Relaxed structures from a DFT study of C2 adsorbed on Si-terminated TiSi(210) (axes b < c < a)

They can include metastable forms and reference structures, such as a clean host or a free molecule. Learned potentials proposed many of the starting structures, and made any amorphous part.

A slab (C2Si32Ti32), relaxed in rev-vdW-DF2 with the first 36 atoms held:
66
Lattice="10.9641 0 0 -4.5495 8.8918 0 0 0 22.5" pbc="T T F"
Si -0.157 1.901 6
Si 4.657 3.206 6
Si -2.432 6.347 6
Si 2.382 7.652 6
Ti 2.087 3.151 6.142
Ti 6.984 4.295 6.142
Ti -0.188 7.597 6.142
Ti 4.709 8.741 6.142
Ti 1.447 0.019 6.636
Ti 6.344 1.162 6.636
Ti -0.828 4.465 6.636
Ti 4.069 5.608 6.636
Si 3.774 1.107 6.778
Si 8.588 2.413 6.778
Si 1.499 5.553 6.778
Si 6.313 6.859 6.778
Si 8.401 0.67 8.426
Si 2.251 1.975 8.426
Si 6.126 5.116 8.426
Si -0.024 6.421 8.426
Ti -0.319 1.92 8.568
Ti 4.578 3.064 8.568
Ti -2.594 6.366 8.568
Ti 2.303 7.51 8.568
Ti 7.73 3.234 9.062
Ti 1.663 4.377 9.062
Ti 5.455 7.68 9.062
Ti -0.612 8.823 9.062
Si 6.182 1.181 9.204
Si -0.907 4.322 9.204
Si 3.907 5.627 9.204
Si -3.182 8.768 9.204
Si -0.155 0.744 10.852
Si 3.72 3.885 10.852
Si -2.43 5.19 10.852
Si 1.445 8.331 10.852
Ti 8.231 0.688 11.045
Ti 2.172 1.826 11.022
Ti 5.957 5.158 11.048
Ti -0.101 6.269 11.033
Ti 5.306 1.976 11.486
Ti -0.749 3.136 11.508
Ti 3.044 6.45 11.511
Ti -3.024 7.588 11.505
Si 7.627 3.12 11.621
Si 1.513 4.349 11.612
Si -0.763 8.785 11.614
Si 5.356 7.58 11.677
Ti 3.532 3.913 13.347
Ti -0.222 0.67 13.36
Si 6.024 3.89 13.356
Ti -2.485 5.079 13.374
Ti 1.312 8.38 13.354
Si 1.316 2.722 13.493
Si -0.959 7.18 13.517
Si 3.905 8.389 13.549
Ti 2.923 0.832 13.746
Ti 0.673 5.275 13.773
Ti 7.858 2 13.87
Ti 5.666 6.326 13.914
Si -3.186 7.736 14.138
Si 5.169 1.818 14.18
Si -0.865 3.191 14.201
Si 2.965 6.305 14.196
C 7.415 3.742 14.859
C 6.816 4.932 14.886

A slab (C2Si32Ti32), relaxed in rev-vdW-DF2 with the first 36 atoms held:
66
Lattice="10.9641 0 0 -4.5495 8.8918 0 0 0 22.5" pbc="T T F"
Si -0.157 1.901 6
Si 4.657 3.206 6
Si -2.432 6.347 6
Si 2.382 7.652 6
Ti 2.087 3.151 6.142
Ti 6.984 4.295 6.142
Ti -0.188 7.597 6.142
Ti 4.709 8.741 6.142
Ti 1.447 0.019 6.636
Ti 6.344 1.162 6.636
Ti -0.828 4.465 6.636
Ti 4.069 5.608 6.636
Si 3.774 1.107 6.778
Si 8.588 2.413 6.778
Si 1.499 5.553 6.778
Si 6.313 6.859 6.778
Si 8.401 0.67 8.426
Si 2.251 1.975 8.426
Si 6.126 5.116 8.426
Si -0.024 6.421 8.426
Ti -0.319 1.92 8.568
Ti 4.578 3.064 8.568
Ti -2.594 6.366 8.568
Ti 2.303 7.51 8.568
Ti 7.73 3.234 9.062
Ti 1.663 4.377 9.062
Ti 5.455 7.68 9.062
Ti -0.612 8.823 9.062
Si 6.182 1.181 9.204
Si -0.907 4.322 9.204
Si 3.907 5.627 9.204
Si -3.182 8.768 9.204
Si -0.155 0.744 10.852
Si 3.72 3.885 10.852
Si -2.43 5.19 10.852
Si 1.445 8.331 10.852
Ti 8.235 0.703 11.041
Ti 2.175 1.827 11.029
Ti 5.952 5.146 11.018
Ti -0.104 6.27 11.034
Ti 5.318 1.997 11.501
Ti -0.749 3.147 11.521
Ti 3.051 6.456 11.45
Ti -3.017 7.581 11.516
Si 7.615 3.139 11.614
Si 1.509 4.364 11.649
Si -0.764 8.787 11.62
Si 5.363 7.57 11.68
Ti 1.3 8.493 13.335
Ti -0.159 0.638 13.361
Si 6.178 3.943 13.442
Ti 3.546 3.998 13.384
Ti -2.46 5.06 13.359
Si 1.312 2.687 13.466
Si 3.959 8.538 13.516
Si -0.922 7.15 13.551
Ti 2.95 0.809 13.769
Ti 7.847 1.994 13.804
Ti 0.8 5.212 13.956
Ti 5.456 6.312 13.953
Si 2.845 6.588 13.953
Si 5.214 1.911 14.188
Si -0.901 3.17 14.217
Si -3.201 7.589 14.19
C 2.613 5.074 15.113
C 3.926 5.425 15.093

A slab (C2Si32Ti32), relaxed in rev-vdW-DF2 with the first 36 atoms held:
66
Lattice="10.9641 0 0 -4.5495 8.8918 0 0 0 22.5" pbc="T T F"
Si -0.157 1.901 6
Si 4.657 3.206 6
Si -2.432 6.347 6
Si 2.382 7.652 6
Ti 2.087 3.151 6.142
Ti 6.984 4.295 6.142
Ti -0.188 7.597 6.142
Ti 4.709 8.741 6.142
Ti 1.447 0.019 6.636
Ti 6.344 1.162 6.636
Ti -0.828 4.465 6.636
Ti 4.069 5.608 6.636
Si 3.774 1.107 6.778
Si 8.588 2.413 6.778
Si 1.499 5.553 6.778
Si 6.313 6.859 6.778
Si 8.401 0.67 8.426
Si 2.251 1.975 8.426
Si 6.126 5.116 8.426
Si -0.024 6.421 8.426
Ti -0.319 1.92 8.568
Ti 4.578 3.064 8.568
Ti -2.594 6.366 8.568
Ti 2.303 7.51 8.568
Ti 7.73 3.234 9.062
Ti 1.663 4.377 9.062
Ti 5.455 7.68 9.062
Ti -0.612 8.823 9.062
Si 6.182 1.181 9.204
Si -0.907 4.322 9.204
Si 3.907 5.627 9.204
Si -3.182 8.768 9.204
Si -0.155 0.744 10.852
Si 3.72 3.885 10.852
Si -2.43 5.19 10.852
Si 1.445 8.331 10.852
Ti 2.173 1.822 11.04
Ti 5.956 5.154 11.033
Ti -0.107 6.272 11.034
Ti 8.222 0.709 11.081
Ti 5.317 2.003 11.503
Ti -0.76 3.137 11.535
Ti 3.026 6.425 11.483
Ti -3.022 7.575 11.501
Si 7.61 3.153 11.635
Si 1.506 4.343 11.617
Si 5.33 7.587 11.639
Si -0.756 8.794 11.62
Ti 3.59 3.949 13.347
Ti -2.538 5.141 13.341
Ti 1.29 8.364 13.346
Ti -0.162 0.624 13.38
Si 1.334 2.764 13.478
Si 6.156 3.943 13.501
Si -0.959 7.178 13.514
Si 3.852 8.363 13.539
Ti 2.938 0.841 13.758
Ti 7.831 1.927 13.809
Ti 0.697 5.307 13.767
Ti 5.607 6.364 13.787
Si 5.21 1.864 14.186
Si 2.972 6.3 14.212
Si -3.173 7.623 14.195
Si -0.919 3.386 14.275
C 9.137 0.569 14.87
C 9.729 1.742 14.967
